Relaxed surfaces of Lu2Ru2O7 (Fd-3m)

Miller indices refer to the conventional cell with roughly a = 10.1 Å. A slab's termination, or an adsorbate's site, needn't be the most stable one. Unless it was free, the lattice is the bulk crystal's, which may come from another functional.

A (211) slab (24 Lu, 84 O and 24 Ru atoms, net moment 3.7 μB), relaxed in r2SCAN with the first 52 atoms held:
132
Lattice="7.1086 0 0 0 17.4084 0 0 0 27.5556" pbc="T T F"
O 2.039 5.286 11.722
O 5.085 5.274 11.731
O 2.024 9.626 11.731
O 5.07 9.639 11.722
Lu 1.777 2.883 11.883
Lu 5.331 2.911 11.863
Ru 1.777 11.607 11.869
Ru 5.331 11.595 11.878
O 1.531 0.52 12.015
O 5.593 0.507 12.024
O 1.516 13.563 12.024
O 5.578 13.576 12.015
O 3.554 7.759 12.596
O 3.554 12.112 12.596
O 0 3.622 12.899
Ru 3.546 5.798 12.899
Lu 7.091 5.798 12.899
O 0 7.974 12.899
Ru 0.008 14.502 12.899
Lu 3.572 14.502 12.899
O 3.554 3.836 13.202
O 3.554 16.892 13.202
O 1.531 11.076 13.782
O 5.593 11.088 13.773
O 1.516 15.44 13.773
O 5.578 15.428 13.782
Ru 5.331 0 13.92
Lu 1.777 8.712 13.914
Lu 5.331 8.684 13.934
Ru 1.777 17.396 13.929
O 2.024 1.969 14.067
O 5.07 1.957 14.075
O 2.039 6.309 14.075
O 5.085 6.321 14.067
O 0 0.505 14.647
O 0 13.561 14.647
Lu 0.017 2.895 14.95
Ru 3.562 2.895 14.95
O 3.554 9.423 14.95
Lu 3.537 11.599 14.95
Ru 7.101 11.599 14.95
O 3.554 13.775 14.95
O 0 5.285 15.253
O 0 9.637 15.253
O 2.024 3.821 15.833
O 5.07 3.833 15.825
O 2.039 16.889 15.825
O 5.085 16.877 15.833
Ru 1.777 5.802 15.971
Ru 5.331 5.789 15.98
Lu 1.777 14.486 15.985
Lu 5.331 14.514 15.966
O 1.535 2.375 7.636
O 5.57 2.375 7.636
O 2.006 10.95 7.626
O 5.095 10.951 7.633
O 1.554 6.546 7.995
O 5.526 6.556 7.981
Lu 1.836 8.637 8.148
Lu 5.269 8.64 8.16
O 3.552 13.499 8.496
Ru 1.451 0.749 8.572
O 3.554 0.735 8.585
Ru 5.654 0.751 8.576
Ru 3.548 11.608 8.609
Ru 7.106 2.833 8.817
Lu 3.55 3.044 8.836
O 0.002 9.314 8.798
Lu 7.102 11.596 8.84
O 7.108 13.679 8.875
O 3.548 9.557 9.1
O 3.55 5.207 9.276
O 1.504 3.826 9.648
O 5.597 3.83 9.645
O 1.582 16.588 9.613
O 5.526 16.588 9.616
Ru 1.761 5.818 9.733
Ru 5.342 5.827 9.724
Lu 1.766 14.328 9.887
Lu 5.338 14.325 9.888
O 2.062 12.021 9.952
O 5.043 12.025 9.955
O 2.017 7.775 10.118
O 5.101 7.778 10.133
O 7.107 6.336 10.522
O 7.105 2.068 10.66
Ru 0.004 17.406 10.698
O 3.555 2.225 10.829
Lu 0.01 8.677 10.936
Ru 3.557 8.698 10.94
O 3.55 15.181 10.864
Lu 3.556 17.379 10.885
O -0.001 11.086 11.123
O 0.003 15.445 11.18
O 1.495 7.738 16.139
O 5.613 7.736 16.11
O 1.533 12.127 16.065
O 5.583 12.105 16.071
O 3.567 1.974 16.643
O 3.556 6.266 16.612
O 0.004 2.148 16.983
O 7.091 15.091 17.027
Ru 3.568 0.055 17.132
Ru 7.089 8.661 17.081
Lu 3.525 8.785 17.222
O 3.513 11.069 17.276
Lu 0.013 17.342 17.284
O 3.574 15.521 17.461
O 5.616 9.703 17.778
O 1.374 9.801 17.769
O 1.581 5.286 17.899
O 5.533 5.308 17.89
Ru 5.328 11.62 17.902
Ru 1.67 11.67 17.918
O 4.72 13.457 17.898
Lu 1.836 2.845 17.992
Lu 5.28 2.817 18
O 2.044 13.571 18.067
O 5.034 0.608 18.183
O 2.141 0.652 18.184
O 7.093 7.4 18.44
O 7.012 12.114 18.596
Lu 3.551 5.8 18.725
Ru 7.107 5.596 18.901
O 3.564 3.632 18.985
O 3.488 7.786 19.004
O 7.106 3.751 19.24
Ru 3.689 14.541 19.158
Lu 0.235 14.655 19.168
O 0.231 16.621 19.191
O 5.23 14.818 19.972
O 2.323 14.625 20.236

A (100) slab (16 Lu, 56 O and 16 Ru atoms), relaxed in r2SCAN:
88
Lattice="7.1086 0 0 0 7.1086 0 0 0 35.3324" pbc="T T F"
O 3.415 0.794 8.141
Lu 5.336 5.507 8.097
O 0.129 0.811 8.152
Ru 1.777 1.331 8.52
O 1.785 3.068 8.936
O 0.215 5.468 8.907
O 3.351 5.459 8.908
O 5.338 3.658 8.95
O 5.335 7.019 9.569
Ru 0.096 7.079 10.032
Ru 3.464 7.07 10.032
Lu 3.608 3.73 10.249
Lu 7.067 3.737 10.249
O 1.779 7.059 11.041
O 3.779 1.603 11.249
O 6.887 1.611 11.234
O 1.782 3.68 11.501
O 3.793 5.71 11.464
O 6.878 5.717 11.469
O 5.337 3.657 11.794
Lu 1.795 1.839 12.592
Ru 5.342 1.837 12.556
Ru 5.332 5.443 12.678
Lu 1.776 5.384 12.754
O 5.338 0.094 13.509
O 3.821 2.105 13.84
O 6.841 2.115 13.836
O 1.782 0.109 13.92
O 3.826 5.159 13.945
O 6.86 5.169 13.946
O 1.782 3.596 14.301
Ru 7.105 3.598 15.149
Lu 0.008 0.079 15.163
Lu 3.563 0.118 15.151
Ru 3.566 3.616 15.154
O 5.336 3.605 16.038
O 5.335 0.053 16.41
O 0.258 2.081 16.392
O 3.316 2.071 16.395
O 0.254 5.124 16.427
O 3.296 5.108 16.432
O 1.784 0.047 16.782
Lu 5.35 5.376 17.649
Ru 1.77 1.823 17.662
Lu 5.317 1.822 17.683
Ru 1.787 5.377 17.67
O 1.774 3.601 18.55
O 0.262 1.553 18.9
O 3.304 1.57 18.905
O 5.331 3.608 18.922
O 0.242 5.626 18.937
O 3.299 5.635 18.94
O 5.331 0.051 19.294
Ru 3.562 0.044 20.183
Ru 7.101 0.062 20.178
Lu 3.55 3.634 20.169
Lu 7.104 3.672 20.18
O 1.776 0.042 21.03
O 3.807 1.615 21.386
O 6.841 1.605 21.388
O 1.776 3.663 21.412
O 3.826 5.67 21.496
O 6.845 5.659 21.492
O 5.328 3.648 21.823
Lu 1.781 1.829 22.578
Ru 5.334 1.889 22.654
Lu 1.762 5.394 22.74
Ru 5.324 5.392 22.776
O 5.33 0.104 23.538
O 1.775 0.126 23.831
O 3.788 2.163 23.863
O 6.873 2.156 23.868
O 3.779 5.166 24.097
O 6.887 5.158 24.083
O 1.778 3.505 24.291
Lu 3.599 0.183 25.082
Lu 7.058 0.176 25.084
Ru 0.093 3.516 25.3
Ru 3.462 3.525 25.3
O 5.331 3.466 25.763
O 5.327 0.105 26.381
O 0.206 1.906 26.424
O 3.342 1.914 26.424
O 1.773 6.623 26.396
Ru 1.781 4.886 26.812
Lu 5.329 1.953 27.235
O 0.142 4.351 27.19
O 3.428 4.365 27.181

A (110) slab with NH3 added as an adsorbate (3 H, 16 Lu, 1 N, 56 O and 16 Ru atoms, net moment 2 μB), relaxed in r2SCAN with the first 28 atoms held:
92
Lattice="7.1086 0 0 0 10.0462 0 0 0 29.9802" pbc="T T F"
O 2.007 8.762 6.448
O 5.145 8.79 6.487
Lu 7.053 0.042 6.842
Ru 3.531 9.867 6.757
O 5.016 1.243 6.933
O 2.11 1.188 6.988
O 7.102 1.574 8.432
O 7.107 6.003 8.436
O 0.006 8.825 8.445
Ru 1.844 2.438 8.459
Ru 5.258 2.436 8.461
O 3.551 3.26 8.453
O 3.558 6.327 8.484
Lu 1.759 7.433 8.516
Lu 5.352 7.439 8.501
O 3.558 9.14 8.519
O 5.07 1.256 9.94
O 5.593 3.767 9.94
O 2.024 1.256 9.955
O 1.531 3.767 9.955
Lu 0.017 0 10.202
Ru 3.562 0 10.202
Lu 3.537 5.023 10.202
Ru 7.101 5.023 10.202
O 1.531 6.279 10.448
O 2.024 8.79 10.448
O 5.593 6.279 10.463
O 5.07 8.79 10.463
O 3.542 0.838 11.984
O 0.002 1.262 11.98
Lu 1.76 2.547 11.998
Lu 5.351 2.547 12.022
O 3.557 3.756 11.99
O 7.106 4.144 11.98
O 3.558 6.651 11.982
Ru 1.773 7.541 11.981
Ru 5.339 7.538 11.971
O 0 8.421 11.983
O 1.515 6.285 13.487
O 5.586 6.295 13.516
O 2.039 8.789 13.525
O 5.091 8.795 13.537
Lu 3.567 5.059 13.728
Ru 3.552 0.005 13.771
Lu 7.097 0.022 13.79
Ru 0.012 5.042 13.76
O 2.047 1.258 13.994
O 5.078 1.264 13.972
O 1.523 3.777 14.01
O 5.577 3.786 13.999
O 7.108 1.667 15.441
Ru 1.769 2.488 15.511
Ru 5.347 2.495 15.516
O 3.557 3.371 15.514
O 0.004 5.936 15.523
O 3.553 6.322 15.5
Lu 1.818 7.647 15.548
Lu 5.312 7.62 15.508
O 0.001 8.832 15.597
O 3.564 9.201 15.616
O 1.985 1.226 17.033
O 5.132 1.213 17.02
O 1.52 3.777 17.013
O 5.597 3.782 16.994
Lu 3.54 4.972 17.185
Ru 7.103 5.041 17.262
Ru 3.567 0.048 17.464
O 1.534 6.284 17.509
O 5.573 6.266 17.526
Lu 0.012 9.939 17.548
O 2.028 8.772 17.682
O 5.086 8.799 17.729
Lu 1.749 2.502 18.988
Lu 5.363 2.491 18.972
O 3.567 3.779 18.959
O 0.007 4.138 18.995
O 3.55 6.521 19.015
O 3.559 1.026 19.114
O 0.002 1.307 19.117
Ru 1.717 7.365 19.082
Ru 5.382 7.367 19.083
O 0.003 8.209 19.143
Lu 3.555 4.993 20.599
O 1.493 6.215 20.592
O 5.583 6.23 20.611
Ru 0.004 4.779 20.823
O 1.647 3.705 20.999
O 5.473 3.717 21.007
N 7.088 5.233 22.914
H 0 6.233 23.08
H 6.236 4.835 23.295
H 0.773 4.789 23.363

A (110) slab with NH3 added as an adsorbate (3 H, 16 Lu, 1 N, 56 O and 16 Ru atoms), relaxed in r2SCAN with the first 28 atoms held:
92
Lattice="7.1086 0 0 0 10.0462 0 0 0 29.9802" pbc="T T F"
O 2.007 8.762 6.448
O 5.145 8.79 6.487
Lu 7.053 0.042 6.842
Ru 3.531 9.867 6.757
O 5.016 1.243 6.933
O 2.11 1.188 6.988
O 7.102 1.574 8.432
O 7.107 6.003 8.436
O 0.006 8.825 8.445
Ru 1.844 2.438 8.459
Ru 5.258 2.436 8.461
O 3.551 3.26 8.453
O 3.558 6.327 8.484
Lu 1.759 7.433 8.516
Lu 5.352 7.439 8.501
O 3.558 9.14 8.519
O 5.07 1.256 9.94
O 5.593 3.767 9.94
O 2.024 1.256 9.955
O 1.531 3.767 9.955
Lu 0.017 0 10.202
Ru 3.562 0 10.202
Lu 3.537 5.023 10.202
Ru 7.101 5.023 10.202
O 1.531 6.279 10.448
O 2.024 8.79 10.448
O 5.593 6.279 10.463
O 5.07 8.79 10.463
O 3.543 0.839 11.983
O 0.001 1.262 11.98
Lu 1.759 2.55 11.998
Lu 5.35 2.548 12.021
O 3.556 3.757 11.993
O 7.106 4.143 11.978
O 3.557 6.651 11.982
Ru 1.774 7.541 11.98
Ru 5.338 7.537 11.972
O -0.001 8.422 11.986
O 1.516 6.288 13.492
O 5.582 6.294 13.515
O 2.04 8.79 13.52
O 5.087 8.795 13.537
Lu 3.569 5.055 13.738
Ru 3.55 0.005 13.768
Lu 7.096 0.019 13.788
Ru 0.011 5.042 13.759
O 2.046 1.261 13.993
O 5.078 1.263 13.975
O 1.519 3.777 14.011
O 5.577 3.784 13.998
O 7.106 1.662 15.455
Ru 1.768 2.488 15.513
Ru 5.342 2.495 15.518
O 3.556 3.37 15.519
O 0 5.925 15.518
O 3.552 6.312 15.513
Lu 1.813 7.632 15.54
Lu 5.304 7.621 15.517
O 0.003 8.822 15.589
O 3.553 9.196 15.61
O 1.991 1.218 17.029
O 5.121 1.209 17.015
O 1.521 3.775 17.021
O 5.6 3.769 17.006
Lu 3.538 4.971 17.219
Ru 7.098 5.04 17.26
Ru 3.566 0.041 17.45
O 1.52 6.285 17.507
O 5.575 6.268 17.52
Lu 0.011 9.945 17.531
O 2.03 8.766 17.688
O 5.083 8.796 17.703
Lu 1.772 2.477 18.999
Lu 5.347 2.461 18.982
O 3.579 3.776 18.998
O 0.015 4.112 18.985
O 3.535 6.536 19.01
O 3.565 1.004 19.114
O 0.004 1.302 19.104
Ru 1.698 7.372 19.084
Ru 5.372 7.372 19.075
O 7.095 8.216 19.129
O 5.61 6.171 20.532
O 1.483 6.18 20.575
Lu 3.521 5.038 20.656
Ru 7.099 4.743 20.758
O 1.612 3.648 20.972
O 5.569 3.651 21.036
H 2.689 4.042 23.104
N 3.491 4.669 23.074
H 4.323 4.122 23.277
H 3.38 5.368 23.798

A (110) slab with NH3 added as an adsorbate (3 H, 16 Lu, 1 N, 56 O and 16 Ru atoms, net moment 4 μB), relaxed in r2SCAN with the first 28 atoms held:
92
Lattice="7.1086 0 0 0 10.0462 0 0 0 29.9802" pbc="T T F"
O 2.007 8.762 6.448
O 5.145 8.79 6.487
Lu 7.053 0.042 6.842
Ru 3.531 9.867 6.757
O 5.016 1.243 6.933
O 2.11 1.188 6.988
O 7.102 1.574 8.432
O 7.107 6.003 8.436
O 0.006 8.825 8.445
Ru 1.844 2.438 8.459
Ru 5.258 2.436 8.461
O 3.551 3.26 8.453
O 3.558 6.327 8.484
Lu 1.759 7.433 8.516
Lu 5.352 7.439 8.501
O 3.558 9.14 8.519
O 5.07 1.256 9.94
O 5.593 3.767 9.94
O 2.024 1.256 9.955
O 1.531 3.767 9.955
Lu 0.017 0 10.202
Ru 3.562 0 10.202
Lu 3.537 5.023 10.202
Ru 7.101 5.023 10.202
O 1.531 6.279 10.448
O 2.024 8.79 10.448
O 5.593 6.279 10.463
O 5.07 8.79 10.463
O 3.538 0.841 11.985
O 0 1.263 11.979
Lu 1.76 2.546 11.995
Lu 5.351 2.55 12.022
O 3.554 3.758 11.994
O 7.103 4.144 11.976
O 3.559 6.653 11.98
Ru 1.776 7.541 11.981
Ru 5.336 7.54 11.969
O 0 8.423 11.988
O 1.517 6.283 13.485
O 5.579 6.299 13.524
O 2.045 8.787 13.526
O 5.085 8.8 13.53
Lu 3.561 5.049 13.742
Ru 3.549 0.007 13.77
Lu 7.096 0.025 13.788
Ru 0.009 5.043 13.758
O 2.034 1.257 14
O 5.082 1.268 13.974
O 1.507 3.769 14.002
O 5.579 3.786 13.999
O 7.099 1.65 15.493
Ru 1.761 2.5 15.514
Ru 5.33 2.502 15.523
O 3.545 3.382 15.497
O 0.023 5.914 15.519
O 3.548 6.309 15.521
Lu 5.311 7.602 15.485
Lu 1.818 7.635 15.552
O 7.106 8.815 15.581
O 3.571 9.191 15.612
O 1.987 1.217 17.03
O 5.103 1.218 17.009
O 1.533 3.772 17.015
O 5.542 3.789 17.009
Lu 3.53 4.964 17.222
Ru 7.101 5.069 17.276
Ru 3.559 0.039 17.449
O 1.527 6.288 17.543
O 5.569 6.28 17.53
Lu 0.017 9.995 17.482
O 2.037 8.766 17.661
O 5.102 8.828 17.721
O 7.099 4.128 18.931
Lu 1.752 2.478 18.971
Lu 5.311 2.483 18.972
O 3.58 6.595 19.04
O 3.543 1.032 19.111
O 7.083 1.328 19.077
O 3.516 3.817 19.052
Ru 1.731 7.395 19.094
Ru 5.409 7.427 19.054
O 0.032 8.237 19.128
O 1.496 6.096 20.545
O 5.67 6.251 20.609
Lu 3.736 5.109 20.674
Ru 0.015 4.783 20.765
O 5.506 3.701 20.974
O 1.37 3.527 21.066
H 2.393 4.059 22.767
N 3.172 4.687 22.992
H 3.887 4.148 23.468
H 2.831 5.393 23.632

A (110) slab with NH3 added as an adsorbate (3 H, 16 Lu, 1 N, 56 O and 16 Ru atoms, net moment 2 μB), relaxed in r2SCAN with the first 28 atoms held:
92
Lattice="7.1086 0 0 0 10.0462 0 0 0 29.9802" pbc="T T F"
O 2.007 8.762 6.448
O 5.145 8.79 6.487
Lu 7.053 0.042 6.842
Ru 3.531 9.867 6.757
O 5.016 1.243 6.933
O 2.11 1.188 6.988
O 7.102 1.574 8.432
O 7.107 6.003 8.436
O 0.006 8.825 8.445
Ru 1.844 2.438 8.459
Ru 5.258 2.436 8.461
O 3.551 3.26 8.453
O 3.558 6.327 8.484
Lu 1.759 7.433 8.516
Lu 5.352 7.439 8.501
O 3.558 9.14 8.519
O 5.07 1.256 9.94
O 5.593 3.767 9.94
O 2.024 1.256 9.955
O 1.531 3.767 9.955
Lu 0.017 0 10.202
Ru 3.562 0 10.202
Lu 3.537 5.023 10.202
Ru 7.101 5.023 10.202
O 1.531 6.279 10.448
O 2.024 8.79 10.448
O 5.593 6.279 10.463
O 5.07 8.79 10.463
O 3.541 0.847 11.981
O 0.003 1.26 11.984
Lu 1.762 2.545 12
Lu 5.353 2.548 12.018
O 3.557 3.757 11.996
O 7.105 4.137 11.978
O 3.557 6.652 11.976
Ru 1.775 7.542 11.977
Ru 5.336 7.538 11.974
O 7.107 8.424 11.991
O 1.521 6.277 13.477
O 5.576 6.278 13.506
O 2.039 8.791 13.516
O 5.082 8.788 13.537
Lu 3.57 5.061 13.732
Ru 3.551 0.004 13.766
Lu 7.086 0.01 13.788
Ru 0.008 5.04 13.757
O 2.047 1.264 14.017
O 5.086 1.258 13.983
O 1.505 3.765 14.018
O 5.589 3.772 14.009
O 7.106 1.642 15.527
Ru 1.768 2.504 15.53
Ru 5.336 2.493 15.525
O 3.559 3.394 15.519
O 0.015 5.946 15.509
O 3.55 6.316 15.505
Lu 1.792 7.608 15.526
Lu 5.332 7.576 15.566
O 7.105 8.826 15.584
O 3.557 9.183 15.579
O 5.028 1.238 17.042
O 5.616 3.747 17.025
O 1.52 3.787 17.032
O 2.043 1.251 17.08
Lu 3.587 5.007 17.219
Ru 7.093 5.062 17.268
Ru 3.547 0.002 17.352
O 1.539 6.275 17.516
Lu 0.005 9.95 17.52
O 5.581 6.247 17.572
O 2.008 8.771 17.612
O 5.055 8.756 17.641
Lu 1.733 2.53 19.038
Lu 5.384 2.534 19.007
O 3.565 3.782 18.968
O 0.011 4.115 18.998
O 7.101 1.314 19.087
O 3.493 6.604 19.115
Ru 1.649 7.389 19.084
Ru 5.296 7.497 19.211
O 7.105 8.278 19.158
O 3.584 0.968 19.252
H 3.916 0.205 19.845
N 4.703 8.914 20.524
Lu 3.523 4.981 20.643
O 1.389 6.184 20.571
O 5.571 6.189 20.589
Ru 7.079 4.799 20.764
O 1.65 3.693 20.969
O 5.472 3.704 20.986
H 5.49 9.214 21.098
H 4.014 8.542 21.174

A (110) slab with NH3 added as an adsorbate (3 H, 16 Lu, 1 N, 56 O and 16 Ru atoms, net moment 2 μB), relaxed in r2SCAN with the first 28 atoms held:
92
Lattice="7.1086 0 0 0 10.0462 0 0 0 29.9802" pbc="T T F"
O 2.007 8.762 6.448
O 5.145 8.79 6.487
Lu 7.053 0.042 6.842
Ru 3.531 9.867 6.757
O 5.016 1.243 6.933
O 2.11 1.188 6.988
O 7.102 1.574 8.432
O 7.107 6.003 8.436
O 0.006 8.825 8.445
Ru 1.844 2.438 8.459
Ru 5.258 2.436 8.461
O 3.551 3.26 8.453
O 3.558 6.327 8.484
Lu 1.759 7.433 8.516
Lu 5.352 7.439 8.501
O 3.558 9.14 8.519
O 5.07 1.256 9.94
O 5.593 3.767 9.94
O 2.024 1.256 9.955
O 1.531 3.767 9.955
Lu 0.017 0 10.202
Ru 3.562 0 10.202
Lu 3.537 5.023 10.202
Ru 7.101 5.023 10.202
O 1.531 6.279 10.448
O 2.024 8.79 10.448
O 5.593 6.279 10.463
O 5.07 8.79 10.463
O 3.542 0.839 11.982
O 0.002 1.262 11.98
Lu 1.76 2.549 11.999
Lu 5.353 2.55 12.018
O 3.556 3.757 11.993
O 7.107 4.141 11.979
O 3.557 6.651 11.98
Ru 1.774 7.541 11.98
Ru 5.337 7.538 11.973
O 7.108 8.424 11.987
O 1.517 6.283 13.485
O 5.581 6.29 13.512
O 2.04 8.791 13.52
O 5.086 8.79 13.54
Lu 3.569 5.062 13.729
Ru 3.552 0.004 13.767
Lu 7.091 0.011 13.781
Ru 0.008 5.044 13.76
O 2.049 1.264 14
O 5.08 1.263 13.973
O 1.517 3.776 14.015
O 5.577 3.782 14.001
O 7.106 1.651 15.47
Ru 1.763 2.494 15.516
Ru 5.341 2.492 15.516
O 3.556 3.381 15.528
O 7.107 5.933 15.52
O 3.557 6.318 15.505
Lu 1.813 7.631 15.539
Lu 5.321 7.6 15.548
O 0 8.822 15.583
O 3.561 9.198 15.602
O 1.982 1.218 17.043
O 5.105 1.208 17.013
O 1.516 3.771 17.024
O 5.61 3.754 17.015
Lu 3.57 4.981 17.199
Ru 7.099 5.041 17.267
Ru 3.551 0.032 17.42
O 1.553 6.258 17.504
Lu 0.018 9.954 17.505
O 5.583 6.253 17.583
O 2.024 8.751 17.635
O 5.067 8.779 17.696
Lu 1.76 2.465 19.016
Lu 5.347 2.481 18.974
O 3.558 3.782 18.961
O 0.013 4.092 18.991
O 3.565 0.996 19.146
O 7.09 1.274 19.128
O 3.513 6.578 19.12
Ru 1.677 7.358 19.074
O 0.011 8.228 19.122
Ru 5.329 7.437 19.16
H 4.298 9.693 20.186
Lu 3.511 4.947 20.639
O 1.408 6.145 20.56
O 5.583 6.151 20.572
N 4.933 8.978 20.587
Ru 7.084 4.749 20.762
H 5.823 9.435 20.772
O 1.648 3.651 20.971
O 5.477 3.664 20.984
H 4.562 8.641 21.467
